Computed properties of Ba3GaO (Pm-3m)

This crystal was built from Ca3GaO (Pm-3m; itself a constructed crystal) by replacing Ca by Ba.

Our DFT code relaxed the cell in r2SCAN, with our DFT code's soft PAW datasets, plane waves to 500 eV, Gaussian smearing of 0.1 eV. A copy was also relaxed with the hybrid HSE06 (our DFT code).

Computing times, on virtual CPUs of a shared AMD EPYC server
Method | k-points | One run
r2SCAN (our DFT code) | 7×7×7 | 22 s on 1 CPU
r2SCAN (VASP) | 7×7×7 | not given
OFR2 (VASP) | 7×7×7 | not given
TPSS (VASP) | 7×7×7 | not given
HSE06 (our DFT code) | 6×6×6 | 22 s on 4 CPUs
One run is the wall time to compute the 5-atom cell from scratch, at fixed geometry with those k-points, plus any analysis of its bands, orbitals and charges, which differs between methods.

A machine-learned potential finds that this structure, once disturbed, distorts and gains at least 25 meV per atom. The plasma energy is the unscreened one, from the bands' slopes on the Fermi surface, which was sampled on a fine grid of its own, and not on the k-mesh. It is not the plasmon's energy, which is shifted by transitions between bands. Among metals that have been measured, Drude fits to optical data mostly come within 10% of such values for simple and noble metals. They are up to about 40% lower for transition metals and their compounds, and lower still for strongly correlated ones. The product ρλ of resistivity and mean free path follows from the Fermi surface alone, which was sampled on a fine grid of its own, and not on the k-mesh. It assumes one mean free path λ for all electrons, and gives neither ρ nor λ by itself. The smaller it is, the less resistivity a thin film's or wire's surfaces add. As a guide to real films it is rough: among metals that have been measured, fits to resistivity against thickness match it for some, and are larger for most, at times tenfold. HSE06 tends to make a metal's bands too wide and its moments too large, so a GGA is often nearer to measurement.

The crystal is cubic (Pm-3m). Its primitive cell in POSCAR format:
Ba3GaO
1.0
5.4285 0 0
0 5.4285 0
0 0 5.4285
O Ba Ga
1 3 1
Direct
0.5 0.5 0.5
0 0.5 0.5
0.5 0 0.5
0.5 0.5 0
0 0 0

At 0 K, PBEsol in our DFT code finds no imaginary vibration at the zone centre, though the machine-learned potential MACE-MPA-0 finds it unstable, with imaginary vibration in a supercell of 40 atoms (down to 43i cm⁻¹).

Formation energy (eV/atom): r2SCAN gives −1.292, HSE06 gives −1.167
Volume per atom (Å³): r2SCAN gives 31.99, HSE06 gives 32.19
Drude plasma energy (mean over directions), in eV: r2SCAN gives 3.25
Resistivity times mean free path, ρλ (mean over directions), in 10⁻¹⁶ Ω m²: r2SCAN gives 16.2

It has no band gap in r2SCAN, and the states at the Fermi level are mainly Ga p and Ba d. It has none in HSE06 either. The hybrid M06-SX in the program VASP has no result, as it failed a test of convergence.